Relaxed point defects in SnCaSe2 (Imma)

Each is one defect in a periodic cell, named by the atoms that it adds and removes. Nearby atoms may have rearranged, and its site needn't be the most stable one. Unless it was free, the lattice is the bulk crystal's, which may come from another functional.

One Se vacancy (Ca16Se31Sn16, charge +2), relaxed in r2SCAN+rVV10:
63
Lattice="11.9172 0 0 2.9793 2.9786 -11.9426 5.9586 11.9142 0" pbc="T T T"
Ca 6.053 4.459 -10.479
Se 8.944 4.467 -10.45
Ca 11.833 4.472 -10.47
Se 6.006 7.427 -10.478
Se 11.949 7.435 -10.459
Sn 8.917 7.458 -10.458
Se 14.913 10.193 -10.457
Ca 11.926 10.423 -10.47
Ca 17.883 10.426 -10.474
Se 8.94 10.65 -10.453
Sn 8.945 13.429 -10.47
Se 11.915 13.411 -10.457
Sn 14.909 13.395 -10.462
Sn 14.872 7.426 -10.447
Se 17.86 13.422 -10.443
Se 5.932 4.466 -7.543
Se 11.925 4.456 -7.537
Ca 5.963 7.45 -7.496
Se 8.94 7.429 -7.453
Ca 11.918 7.448 -7.495
Se 11.921 10.426 -7.51
Se 17.877 10.432 -7.509
Ca 11.921 13.399 -7.49
Ca 17.878 13.398 -7.462
Sn 8.949 4.463 -7.405
Sn 14.909 4.458 -7.426
Se 14.903 7.465 -7.426
Sn 8.947 10.431 -7.411
Sn 14.909 10.428 -7.412
Se 8.929 13.374 -7.387
Se 14.916 13.411 -7.414
Se 2.983 4.468 -4.611
Ca 2.997 1.457 -4.453
Se 5.962 1.492 -4.535
Sn 5.992 4.462 -4.487
Sn 11.873 4.528 -4.476
Se 5.959 7.435 -4.537
Ca 8.937 7.448 -4.467
Se 11.913 7.451 -4.538
Ca 14.897 7.474 -4.471
Sn 5.96 10.357 -4.481
Sn 11.917 10.425 -4.494
Ca 8.927 1.483 -4.448
Se 8.94 4.465 -4.419
Se 8.94 10.412 -4.426
Se 14.9 10.432 -4.429
Se 11.918 1.489 -4.323
Sn 5.971 1.487 -1.57
Se 2.97 1.498 -1.49
Se 8.94 1.492 -1.474
Sn 11.926 1.493 -1.537
Ca 2.981 4.475 -1.508
Se 5.946 4.46 -1.495
Ca 8.941 4.478 -1.474
Se 11.932 4.494 -1.536
Se 8.944 7.445 -1.491
Sn 11.917 7.447 -1.54
Se 14.903 7.435 -1.507
Sn 5.964 7.454 -1.541
Se 5.957 10.409 -1.491
Ca 8.942 10.414 -1.476
Se 11.92 10.442 -1.453
Ca 14.897 10.416 -1.476

One Se vacancy (Ca16Se31Sn16, charge -2), relaxed in r2SCAN+rVV10:
63
Lattice="11.9172 0 0 2.9793 2.9786 -11.9426 5.9586 11.9142 0" pbc="T T T"
Sn 8.923 13.789 -10.642
Ca 5.985 4.457 -10.463
Se 8.935 4.462 -10.458
Ca 11.883 4.479 -10.488
Se 8.952 10.387 -10.456
Ca 11.924 10.421 -10.47
Ca 17.88 10.427 -10.468
Se 14.895 10.458 -10.458
Se 11.899 13.41 -10.475
Sn 14.892 13.351 -10.471
Se 17.862 13.416 -10.491
Se 5.964 7.433 -10.427
Se 11.929 7.438 -10.446
Sn 8.948 7.501 -10.43
Sn 14.936 7.018 -10.251
Sn 14.933 4.714 -8.108
Se 11.958 4.507 -7.596
Se 5.944 4.489 -7.549
Sn 8.998 4.517 -7.492
Ca 5.979 7.448 -7.476
Ca 11.908 7.446 -7.479
Se 11.934 10.443 -7.537
Se 17.885 10.443 -7.533
Sn 14.893 10.488 -7.531
Sn 8.95 10.564 -7.541
Ca 11.885 13.426 -7.496
Ca 17.907 13.452 -7.522
Se 8.945 7.39 -7.4
Se 14.901 7.477 -7.39
Se 8.946 13.355 -7.434
Se 14.883 13.364 -7.42
Se 11.912 1.504 -4.617
Ca 2.947 1.52 -4.478
Se 5.955 1.498 -4.539
Ca 8.965 1.496 -4.453
Sn 5.91 4.46 -4.485
Ca 8.943 7.436 -4.458
Se 5.955 7.461 -4.539
Se 11.92 7.456 -4.532
Sn 11.906 10.403 -4.47
Sn 5.956 10.48 -4.518
Sn 11.974 4.386 -4.378
Se 8.948 4.464 -4.405
Ca 14.894 7.4 -4.445
Se 8.939 10.428 -4.415
Se 14.902 10.419 -4.421
Se 2.996 4.456 -4.346
Sn 5.938 1.448 -1.453
Se 8.94 1.473 -1.466
Ca 2.97 4.442 -1.452
Ca 8.969 4.447 -1.468
Se 5.977 4.498 -1.497
Se 11.922 4.465 -1.501
Se 8.937 7.432 -1.484
Se 14.903 7.437 -1.472
Se 5.953 10.423 -1.54
Ca 8.949 10.422 -1.483
Ca 14.881 10.425 -1.489
Se 11.914 10.451 -1.515
Se 2.953 1.46 -1.448
Sn 11.921 7.32 -1.415
Sn 5.964 7.396 -1.446
Sn 11.904 1.268 -0.933

One Se vacancy (Ca16Se31Sn16, charge +1, atomic moments summing to 0.5 μB), relaxed in r2SCAN+rVV10:
63
Lattice="11.9172 0 0 2.9793 2.9786 -11.9426 5.9586 11.9142 0" pbc="T T T"
Ca 6.021 4.462 -10.48
Se 8.943 4.466 -10.452
Ca 11.865 4.47 -10.466
Se 5.996 7.432 -10.473
Se 11.944 7.439 -10.459
Sn 8.916 7.49 -10.458
Se 14.906 10.245 -10.46
Ca 11.924 10.427 -10.469
Ca 17.883 10.423 -10.474
Se 8.944 10.598 -10.456
Se 11.909 13.412 -10.457
Sn 14.915 13.373 -10.461
Sn 8.939 13.521 -10.454
Sn 14.892 7.341 -10.449
Se 17.858 13.415 -10.444
Se 5.941 4.466 -7.543
Se 11.927 4.459 -7.532
Sn 14.907 4.461 -7.528
Ca 5.963 7.448 -7.495
Ca 11.92 7.445 -7.495
Sn 8.948 10.437 -7.451
Se 11.922 10.424 -7.515
Se 17.877 10.431 -7.51
Ca 11.918 13.4 -7.492
Ca 17.878 13.401 -7.46
Sn 8.947 4.467 -7.436
Se 8.941 7.439 -7.444
Se 14.904 7.446 -7.442
Sn 14.907 10.423 -7.448
Se 8.932 13.388 -7.409
Se 14.91 13.4 -7.414
Se 2.979 4.468 -4.555
Ca 2.988 1.473 -4.461
Se 5.961 1.493 -4.536
Sn 5.971 4.465 -4.486
Sn 11.892 4.497 -4.475
Se 5.959 7.443 -4.54
Ca 8.939 7.445 -4.466
Se 11.916 7.451 -4.542
Ca 14.898 7.458 -4.475
Sn 5.958 10.387 -4.474
Sn 11.916 10.42 -4.488
Ca 8.935 1.486 -4.448
Se 11.919 1.492 -4.389
Se 8.937 4.464 -4.418
Se 8.938 10.415 -4.424
Se 14.899 10.427 -4.427
Se 2.979 1.497 -1.49
Sn 5.968 1.486 -1.529
Se 8.945 1.487 -1.472
Ca 2.983 4.473 -1.507
Se 5.953 4.467 -1.496
Ca 8.944 4.471 -1.476
Se 11.93 4.471 -1.516
Se 8.945 7.445 -1.49
Sn 11.92 7.439 -1.505
Se 14.904 7.44 -1.503
Sn 5.962 7.455 -1.505
Se 5.957 10.427 -1.476
Ca 8.942 10.42 -1.474
Se 11.921 10.427 -1.465
Ca 14.899 10.417 -1.476
Sn 11.92 1.488 -1.447

One Se vacancy (Ca16Se31Sn16, charge -1, atomic moments summing to 0.5 μB), relaxed in r2SCAN+rVV10:
63
Lattice="11.9172 0 0 2.9793 2.9786 -11.9426 5.9586 11.9142 0" pbc="T T T"
Sn 8.934 13.728 -10.571
Ca 6.01 4.461 -10.473
Se 8.942 4.471 -10.456
Ca 11.871 4.475 -10.473
Ca 11.924 10.423 -10.472
Se 14.896 10.403 -10.452
Ca 17.879 10.427 -10.469
Se 8.952 10.457 -10.466
Sn 14.912 13.335 -10.464
Se 11.903 13.414 -10.469
Se 17.868 13.419 -10.475
Se 5.955 7.43 -10.441
Se 11.921 7.435 -10.448
Sn 8.927 7.518 -10.445
Sn 14.912 7.074 -10.321
Sn 14.906 4.629 -7.964
Se 5.938 4.483 -7.555
Se 11.941 4.496 -7.567
Sn 8.971 4.508 -7.47
Ca 11.911 7.449 -7.479
Ca 5.976 7.451 -7.481
Se 11.93 10.438 -7.532
Se 17.884 10.439 -7.524
Sn 8.948 10.535 -7.521
Sn 14.892 10.477 -7.503
Se 8.944 13.389 -7.453
Ca 11.9 13.418 -7.492
Ca 17.895 13.435 -7.495
Se 8.945 7.411 -7.42
Se 14.906 7.453 -7.428
Se 14.894 13.366 -7.424
Se 11.918 1.496 -4.569
Ca 2.958 1.516 -4.478
Se 5.957 1.496 -4.539
Ca 8.962 1.495 -4.452
Sn 5.919 4.456 -4.486
Ca 8.945 7.437 -4.462
Ca 14.896 7.413 -4.458
Se 5.956 7.453 -4.542
Se 11.922 7.456 -4.534
Sn 11.908 10.407 -4.474
Sn 5.956 10.459 -4.506
Sn 11.959 4.407 -4.405
Se 2.988 4.463 -4.393
Se 8.943 4.463 -4.41
Se 8.941 10.428 -4.425
Se 14.903 10.421 -4.421
Se 2.968 1.467 -1.459
Sn 5.953 1.456 -1.478
Se 8.947 1.477 -1.459
Ca 2.973 4.447 -1.476
Se 11.923 4.442 -1.477
Se 5.968 4.494 -1.494
Ca 8.96 4.455 -1.473
Sn 5.967 7.413 -1.471
Se 8.941 7.438 -1.487
Se 14.904 7.435 -1.48
Se 5.954 10.435 -1.503
Ca 8.947 10.421 -1.486
Se 11.917 10.434 -1.496
Ca 14.888 10.418 -1.485
Sn 11.924 7.349 -1.44
Sn 11.921 1.349 -1.037

One Se vacancy (Ca16Se31Sn16, charge -3, atomic moments summing to 0.6 μB), loosely relaxed in r2SCAN+rVV10:
63
Lattice="11.9172 0 0 2.9793 2.9786 -11.9426 5.9586 11.9142 0" pbc="T T T"
Ca 17.882 10.423 -10.451
Ca 6.063 4.462 -10.422
Se 8.95 4.46 -10.431
Ca 11.838 4.472 -10.416
Sn 14.921 7.325 -10.368
Se 5.987 7.479 -10.443
Sn 8.965 7.477 -10.417
Se 11.884 7.474 -10.44
Se 8.954 10.378 -10.44
Ca 11.92 10.424 -10.444
Se 14.893 10.467 -10.436
Se 11.968 13.375 -10.435
Sn 14.872 13.378 -10.373
Se 17.861 13.37 -10.438
Sn 8.912 13.559 -10.331
Sn 14.91 4.479 -9.893
Se 5.961 4.467 -7.468
Se 11.874 4.474 -7.471
Ca 5.94 7.409 -7.472
Ca 11.942 7.404 -7.469
Se 11.898 10.425 -7.515
Sn 14.919 10.351 -7.464
Se 17.857 10.42 -7.522
Sn 8.928 10.493 -7.469
Ca 11.89 13.443 -7.471
Ca 17.893 13.443 -7.465
Sn 8.952 4.481 -7.401
Se 8.956 7.415 -7.363
Se 14.901 7.531 -7.39
Se 8.943 13.317 -7.399
Se 14.877 13.44 -7.382
Sn 5.892 4.471 -4.586
Ca 2.952 1.534 -4.458
Se 5.952 1.483 -4.523
Se 11.912 1.475 -4.545
Sn 11.97 4.406 -4.524
Se 5.96 7.448 -4.516
Se 11.923 7.445 -4.513
Ca 14.903 7.398 -4.478
Sn 11.902 10.415 -4.45
Ca 8.958 1.493 -4.431
Se 2.988 4.465 -4.381
Se 8.95 4.46 -4.383
Ca 8.943 7.437 -4.448
Se 8.961 10.434 -4.379
Se 14.921 10.414 -4.381
Sn 5.948 10.49 -4.403
Se 8.915 1.488 -1.451
Se 11.923 4.434 -1.462
Ca 2.989 4.454 -1.469
Se 5.977 4.481 -1.462
Se 8.942 7.445 -1.468
Se 14.902 7.451 -1.474
Se 11.919 10.416 -1.492
Se 5.962 10.462 -1.477
Se 2.99 1.478 -1.45
Sn 5.968 1.501 -1.446
Ca 8.948 4.45 -1.447
Sn 11.934 7.379 -1.42
Sn 5.964 7.463 -1.431
Ca 8.946 10.435 -1.44
Ca 14.903 10.433 -1.443
Sn 11.945 1.486 -0.825

One Ca vacancy (Ca15Se32Sn16, charge -2), relaxed in r2SCAN+rVV10:
63
Lattice="11.9172 0 0 2.9793 2.9786 -11.9426 5.9586 11.9142 0" pbc="T T T"
Sn 8.857 7.441 -10.551
Ca 5.956 4.52 -10.524
Se 8.938 4.47 -10.458
Ca 11.925 4.484 -10.481
Se 14.906 4.473 -10.514
Sn 14.962 7.429 -10.534
Ca 11.917 10.407 -10.481
Ca 17.879 10.371 -10.528
Sn 8.938 13.417 -10.477
Sn 14.895 13.404 -10.477
Se 17.876 13.406 -10.452
Se 5.967 7.446 -10.404
Se 11.926 7.447 -10.448
Se 8.937 10.433 -10.446
Se 14.903 10.43 -10.45
Se 11.92 13.395 -10.446
Se 5.96 4.454 -7.533
Se 11.912 4.469 -7.536
Ca 5.956 7.436 -7.489
Ca 11.918 7.435 -7.496
Sn 8.935 10.416 -7.469
Se 11.915 10.423 -7.528
Sn 14.909 10.413 -7.466
Se 17.873 10.435 -7.536
Ca 11.913 13.41 -7.488
Ca 17.879 13.415 -7.497
Sn 8.938 4.485 -7.442
Se 8.942 7.446 -7.386
Se 14.894 7.456 -7.38
Se 8.941 13.395 -7.395
Se 14.895 13.404 -7.41
Sn 14.904 4.48 -7.338
Se 11.917 1.49 -4.569
Se 5.954 1.486 -4.539
Se 2.987 4.465 -4.501
Se 5.952 7.446 -4.519
Se 11.915 7.447 -4.532
Sn 5.951 10.43 -4.456
Ca 2.975 1.513 -4.408
Ca 8.942 1.496 -4.448
Sn 5.907 4.449 -4.402
Se 8.949 4.464 -4.439
Sn 11.945 4.45 -4.383
Ca 8.935 7.438 -4.442
Ca 14.893 7.419 -4.407
Se 8.937 10.416 -4.433
Sn 11.909 10.414 -4.449
Se 14.895 10.434 -4.434
Se 2.983 1.411 -1.495
Sn 5.903 1.525 -1.476
Se 8.934 1.493 -1.492
Sn 11.999 1.541 -1.46
Se 5.965 4.458 -1.498
Ca 8.933 4.466 -1.467
Se 11.895 4.484 -1.498
Sn 5.885 7.376 -1.487
Se 8.928 7.441 -1.487
Sn 11.979 7.389 -1.482
Se 14.885 7.522 -1.495
Se 5.953 10.423 -1.495
Ca 8.931 10.408 -1.474
Se 11.912 10.428 -1.495
Ca 14.895 10.441 -1.476

One Sn vacancy (Ca16Se32Sn15, charge -2), relaxed in r2SCAN+rVV10:
63
Lattice="11.9172 0 0 2.9793 2.9786 -11.9426 5.9586 11.9142 0" pbc="T T T"
Ca 5.962 4.465 -10.477
Ca 11.92 4.464 -10.481
Se 5.967 7.438 -10.466
Se 11.928 7.435 -10.455
Sn 14.885 7.446 -10.496
Sn 8.931 7.497 -10.532
Ca 11.894 10.418 -10.525
Ca 17.907 10.42 -10.535
Sn 8.937 13.342 -10.547
Sn 14.902 13.398 -10.516
Se 17.88 13.406 -10.458
Se 8.943 4.476 -10.448
Se 14.901 4.454 -10.445
Se 8.943 10.421 -10.425
Se 14.902 10.421 -10.44
Se 11.923 13.403 -10.448
Sn 8.94 10.424 -7.58
Se 17.875 10.429 -7.564
Se 5.957 4.463 -7.54
Sn 8.938 4.488 -7.48
Se 11.917 4.464 -7.534
Sn 14.907 4.462 -7.485
Ca 5.962 7.451 -7.473
Ca 11.916 7.451 -7.48
Se 11.926 10.428 -7.546
Sn 14.91 10.424 -7.486
Ca 11.918 13.402 -7.479
Ca 17.879 13.394 -7.483
Se 8.946 7.435 -7.403
Se 14.891 7.446 -7.408
Se 8.942 13.411 -7.408
Se 14.9 13.401 -7.408
Se 5.959 7.446 -4.56
Ca 2.981 1.474 -4.454
Se 5.958 1.506 -4.533
Ca 8.939 1.484 -4.455
Se 11.917 1.485 -4.532
Se 11.915 7.452 -4.542
Sn 11.906 10.414 -4.455
Se 2.994 4.461 -4.421
Sn 5.946 4.542 -4.402
Se 8.955 4.463 -4.422
Sn 11.901 4.46 -4.43
Ca 8.9 7.456 -4.396
Ca 14.935 7.452 -4.402
Sn 5.978 10.328 -4.419
Se 8.938 10.426 -4.371
Se 14.894 10.428 -4.421
Sn 11.934 1.394 -1.499
Se 2.985 1.492 -1.487
Se 8.944 1.488 -1.491
Sn 5.946 1.577 -1.501
Se 5.954 4.444 -1.49
Ca 2.997 4.522 -1.483
Ca 8.912 4.521 -1.478
Se 11.899 4.48 -1.493
Se 8.928 7.437 -1.478
Sn 11.918 7.444 -1.499
Se 14.911 7.448 -1.489
Se 5.956 10.443 -1.49
Ca 8.921 10.367 -1.463
Se 11.933 10.403 -1.488
Ca 14.919 10.368 -1.483

One interstitial Se atom (Ca16Se33Sn16, charge -2), loosely relaxed in r2SCAN+rVV10:
65
Lattice="11.9172 0 0 2.9793 2.9786 -11.9426 5.9586 11.9142 0" pbc="T T T"
Se 14.929 10.37 -10.62
Ca 17.935 10.45 -10.551
Se 8.914 4.431 -10.457
Se 14.891 4.384 -10.513
Ca 5.945 4.46 -10.469
Ca 11.898 4.493 -10.486
Se 5.947 7.441 -10.528
Sn 14.832 7.379 -10.548
Se 11.882 7.461 -10.518
Sn 14.882 13.386 -10.463
Sn 8.928 7.454 -10.429
Ca 11.974 10.426 -10.441
Sn 8.929 13.355 -10.42
Se 11.902 13.402 -10.419
Se 17.85 13.458 -10.448
Se 9.018 10.369 -10.345
Se 14.707 7.226 -7.858
Se 18.168 10.679 -7.803
Se 11.859 4.5 -7.603
Ca 6.028 7.445 -7.624
Ca 11.864 7.473 -7.558
Sn 15.07 10.462 -7.598
Se 5.919 4.491 -7.531
Sn 8.943 4.462 -7.463
Sn 14.875 4.463 -7.544
Se 12.083 10.443 -7.5
Sn 8.988 10.483 -7.459
Ca 11.95 13.41 -7.454
Ca 17.91 13.481 -7.503
Se 8.927 7.45 -7.381
Se 8.998 13.398 -7.359
Se 14.917 13.465 -7.349
Se 16.379 8.861 -5.923
Se 11.916 7.502 -4.652
Se 11.901 1.583 -4.561
Se 5.916 1.46 -4.51
Sn 11.938 4.481 -4.518
Sn 11.87 10.467 -4.476
Ca 2.955 1.473 -4.448
Ca 8.908 1.549 -4.411
Se 3.019 4.472 -4.431
Sn 5.991 4.452 -4.415
Se 9 4.484 -4.425
Ca 9.016 7.458 -4.415
Se 8.801 10.417 -4.356
Ca 14.774 7.414 -4.328
Sn 5.859 10.474 -4.344
Se 6.203 7.173 -4.14
Se 14.557 10.681 -4.112
Se 11.91 4.43 -1.657
Sn 5.959 1.45 -1.496
Se 2.969 1.484 -1.481
Sn 11.906 1.471 -1.519
Ca 2.971 4.459 -1.504
Ca 8.932 4.491 -1.498
Sn 11.924 7.429 -1.513
Se 14.93 7.447 -1.474
Se 8.939 1.553 -1.447
Se 5.945 4.384 -1.445
Sn 6.049 7.369 -1.436
Se 8.981 7.451 -1.432
Se 5.913 10.364 -1.351
Ca 8.884 10.417 -1.438
Se 11.839 10.379 -1.412
Ca 14.841 10.459 -1.376

One interstitial Se atom (Ca16Se33Sn16, charge -1, atomic moments summing to 0.7 μB), loosely relaxed in r2SCAN+rVV10:
65
Lattice="11.9172 0 0 2.9793 2.9786 -11.9426 5.9586 11.9142 0" pbc="T T T"
Se 5.94 7.443 -10.56
Se 14.892 4.409 -10.516
Ca 5.948 4.457 -10.496
Se 8.921 4.452 -10.461
Ca 11.9 4.491 -10.49
Sn 14.829 7.399 -10.507
Sn 8.938 7.457 -10.473
Se 11.882 7.46 -10.509
Ca 17.945 10.455 -10.518
Se 17.867 13.45 -10.472
Se 9.022 10.389 -10.376
Ca 11.978 10.425 -10.443
Se 14.947 10.398 -10.448
Sn 8.939 13.381 -10.449
Se 11.916 13.401 -10.431
Sn 14.901 13.401 -10.447
Se 14.699 7.21 -7.78
Ca 6.076 7.401 -7.707
Se 6.306 10.638 -7.743
Se 11.852 4.486 -7.59
Se 5.914 4.476 -7.544
Sn 8.96 4.467 -7.467
Sn 14.88 4.46 -7.541
Ca 11.86 7.448 -7.535
Se 12.133 10.425 -7.499
Sn 8.99 10.49 -7.459
Ca 11.957 13.4 -7.466
Ca 17.927 13.461 -7.525
Se 8.938 7.38 -7.384
Sn 14.959 10.447 -7.438
Se 9.006 13.365 -7.382
Se 14.933 13.365 -7.383
Se 16.535 8.709 -5.854
Se 11.898 1.619 -4.574
Se 11.875 7.518 -4.568
Ca 2.952 1.491 -4.462
Se 5.916 1.471 -4.517
Sn 5.944 4.418 -4.46
Se 3.017 4.481 -4.454
Sn 11.904 4.492 -4.496
Ca 8.906 1.542 -4.43
Se 8.986 4.485 -4.435
Ca 8.984 7.465 -4.427
Se 8.789 10.429 -4.376
Sn 11.853 10.482 -4.428
Sn 5.913 10.56 -4.382
Ca 14.725 7.414 -4.332
Se 6.16 7.17 -4.155
Se 14.569 10.633 -4.222
Se 11.9 4.457 -1.623
Se 2.961 1.491 -1.501
Sn 5.95 1.484 -1.487
Se 8.928 1.546 -1.469
Sn 11.904 1.501 -1.511
Se 5.939 4.408 -1.465
Ca 2.962 4.466 -1.52
Ca 8.924 4.496 -1.498
Sn 11.909 7.45 -1.454
Se 14.91 7.459 -1.468
Sn 6.006 7.425 -1.416
Se 8.97 7.46 -1.443
Se 5.915 10.397 -1.403
Ca 8.888 10.428 -1.45
Se 11.851 10.388 -1.438
Ca 14.845 10.466 -1.426

One interstitial Ca atom (Ca17Se32Sn16, charge +2), relaxed in r2SCAN+rVV10:
65
Lattice="11.9172 0 0 2.9793 2.9786 -11.9426 5.9586 11.9142 0" pbc="T T T"
Ca 11.889 10.412 -10.569
Ca 17.898 10.403 -10.573
Se 14.872 10.469 -10.572
Ca 5.969 4.431 -10.517
Se 8.954 4.487 -10.482
Ca 11.929 4.463 -10.476
Se 5.97 7.412 -10.535
Se 11.937 7.441 -10.488
Sn 14.905 7.439 -10.504
Sn 8.975 7.46 -10.542
Se 8.956 10.422 -10.49
Sn 14.902 13.518 -10.543
Se 14.909 4.48 -10.432
Se 11.924 13.385 -10.445
Se 17.877 13.403 -10.43
Sn 8.95 13.422 -10.336
Sn 14.617 10.712 -7.931
Se 6.239 10.411 -7.758
Ca 6.164 7.231 -7.688
Se 5.974 4.393 -7.556
Sn 8.956 10.403 -7.556
Se 12.001 10.436 -7.63
Sn 8.993 4.502 -7.504
Se 11.943 4.451 -7.513
Ca 11.981 7.422 -7.536
Ca 11.915 13.393 -7.501
Se 14.891 13.408 -7.471
Ca 17.894 13.373 -7.495
Sn 14.93 4.46 -7.447
Se 9.03 7.416 -7.444
Se 14.959 7.361 -7.39
Se 8.953 13.337 -7.43
Ca 16.392 9.386 -5.99
Se 5.891 7.342 -4.606
Se 11.829 7.383 -4.561
Se 5.957 1.423 -4.55
Ca 2.995 1.464 -4.457
Se 11.927 1.471 -4.502
Sn 5.944 4.43 -4.528
Se 8.917 4.435 -4.462
Sn 11.872 4.458 -4.491
Ca 8.862 7.41 -4.495
Sn 11.91 10.458 -4.466
Ca 8.914 1.449 -4.448
Se 2.954 4.377 -4.437
Se 8.857 10.426 -4.366
Ca 14.707 7.218 -4.342
Se 14.626 10.413 -4.221
Sn 6.245 10.692 -4.045
Se 8.907 7.435 -1.556
Sn 11.853 7.47 -1.629
Se 2.98 1.463 -1.508
Sn 5.958 1.505 -1.514
Se 8.946 1.488 -1.486
Ca 2.981 4.42 -1.492
Se 5.958 4.481 -1.538
Ca 8.935 4.45 -1.504
Se 11.908 4.483 -1.496
Sn 5.941 7.419 -1.523
Se 14.87 7.415 -1.506
Se 11.897 10.429 -1.54
Sn 11.905 1.571 -1.392
Ca 8.956 10.412 -1.422
Ca 14.874 10.422 -1.39
Se 5.981 10.458 -1.414

One interstitial Ca atom (Ca17Se32Sn16, charge +1, atomic moments summing to 0.5 μB), loosely relaxed in r2SCAN+rVV10:
65
Lattice="11.9172 0 0 2.9793 2.9786 -11.9426 5.9586 11.9142 0" pbc="T T T"
Ca 11.898 10.404 -10.575
Se 14.885 10.424 -10.572
Ca 17.915 10.394 -10.587
Ca 5.982 4.416 -10.521
Se 8.966 4.446 -10.486
Se 14.922 4.438 -10.465
Ca 11.945 4.455 -10.498
Se 5.98 7.398 -10.535
Sn 8.976 7.445 -10.534
Se 11.947 7.434 -10.498
Sn 14.908 7.408 -10.534
Se 8.97 10.364 -10.469
Se 11.923 13.371 -10.46
Sn 14.887 13.497 -10.549
Se 17.863 13.397 -10.445
Sn 8.932 13.39 -10.326
Sn 14.649 10.661 -7.911
Se 6.251 10.419 -7.785
Ca 6.146 7.25 -7.672
Se 6.033 4.398 -7.572
Se 12.003 4.478 -7.552
Se 12.019 10.424 -7.642
Sn 8.987 4.489 -7.511
Sn 14.926 4.474 -7.451
Se 9.027 7.383 -7.456
Ca 11.995 7.427 -7.544
Sn 8.96 10.413 -7.497
Ca 11.914 13.389 -7.504
Se 14.89 13.377 -7.484
Ca 17.901 13.394 -7.532
Se 14.996 7.405 -7.36
Se 8.958 13.313 -7.357
Ca 16.507 9.487 -5.875
Se 11.867 1.71 -4.634
Se 5.9 7.349 -4.585
Se 11.82 7.495 -4.575
Se 5.948 1.459 -4.549
Ca 8.906 1.471 -4.471
Sn 5.933 4.44 -4.518
Se 8.877 4.462 -4.463
Sn 11.864 4.504 -4.528
Ca 8.848 7.431 -4.501
Sn 11.863 10.451 -4.478
Ca 2.953 1.462 -4.429
Se 2.92 4.398 -4.438
Ca 14.704 7.255 -4.359
Se 8.87 10.419 -4.415
Se 14.599 10.441 -4.222
Sn 6.28 10.951 -3.856
Se 8.91 7.432 -1.558
Sn 11.843 7.461 -1.638
Se 3.002 1.466 -1.495
Sn 5.971 1.5 -1.536
Se 8.957 1.475 -1.504
Sn 11.948 1.481 -1.468
Ca 2.974 4.411 -1.498
Se 5.955 4.416 -1.534
Ca 8.933 4.439 -1.511
Se 11.905 4.414 -1.515
Sn 5.926 7.398 -1.489
Se 14.869 7.399 -1.514
Ca 8.892 10.416 -1.457
Se 11.853 10.387 -1.548
Ca 14.848 10.4 -1.398
Se 5.91 10.254 -1.224

One interstitial Sn atom (Ca16Se32Sn17, charge +4), loosely relaxed in r2SCAN+rVV10:
65
Lattice="11.9172 0 0 2.9793 2.9786 -11.9426 5.9586 11.9142 0" pbc="T T T"
Ca 11.917 10.397 -10.553
Ca 17.924 10.38 -10.569
Ca 5.977 4.423 -10.487
Se 5.968 7.399 -10.508
Sn 8.98 7.44 -10.539
Sn 14.911 7.411 -10.462
Se 8.984 10.394 -10.524
Sn 14.914 13.522 -10.54
Se 14.916 4.438 -10.398
Se 8.959 4.458 -10.423
Ca 11.935 4.459 -10.445
Se 11.94 7.438 -10.446
Se 14.924 10.402 -10.428
Sn 8.95 13.431 -10.361
Se 11.949 13.369 -10.426
Se 17.903 13.39 -10.399
Sn 14.632 10.828 -7.843
Se 6.349 10.416 -7.726
Ca 6.133 7.288 -7.647
Sn 9.032 10.405 -7.638
Se 6.002 4.428 -7.486
Sn 8.97 4.55 -7.474
Ca 12.001 7.416 -7.496
Se 12.035 10.424 -7.54
Se 8.979 13.319 -7.459
Ca 11.926 13.428 -7.481
Ca 17.933 13.411 -7.489
Se 11.962 4.47 -7.444
Sn 14.949 4.465 -7.416
Se 9.043 7.462 -7.421
Se 14.937 13.466 -7.415
Se 15.007 7.32 -7.325
Sn 16.385 9.546 -5.976
Se 5.794 7.374 -4.608
Se 5.948 1.462 -4.517
Se 11.918 1.505 -4.493
Se 2.938 4.386 -4.454
Sn 5.931 4.416 -4.493
Se 8.903 4.437 -4.457
Sn 11.832 4.496 -4.453
Ca 8.831 7.408 -4.472
Se 11.814 7.359 -4.483
Ca 2.994 1.474 -4.435
Ca 8.895 1.472 -4.387
Se 8.732 10.415 -4.45
Sn 11.833 10.47 -4.416
Ca 14.721 7.254 -4.333
Se 14.543 10.396 -4.191
Sn 6.172 10.801 -4.107
Sn 5.931 7.385 -1.551
Sn 11.856 7.47 -1.571
Se 2.971 1.443 -1.493
Sn 5.95 1.505 -1.467
Se 8.938 1.469 -1.451
Ca 2.974 4.407 -1.478
Se 5.949 4.43 -1.514
Ca 8.928 4.434 -1.469
Se 8.917 7.423 -1.546
Se 14.874 7.403 -1.49
Se 5.951 10.374 -1.525
Se 11.88 10.397 -1.514
Sn 11.902 1.579 -1.362
Se 11.903 4.458 -1.445
Ca 8.936 10.394 -1.429
Ca 14.86 10.4 -1.347
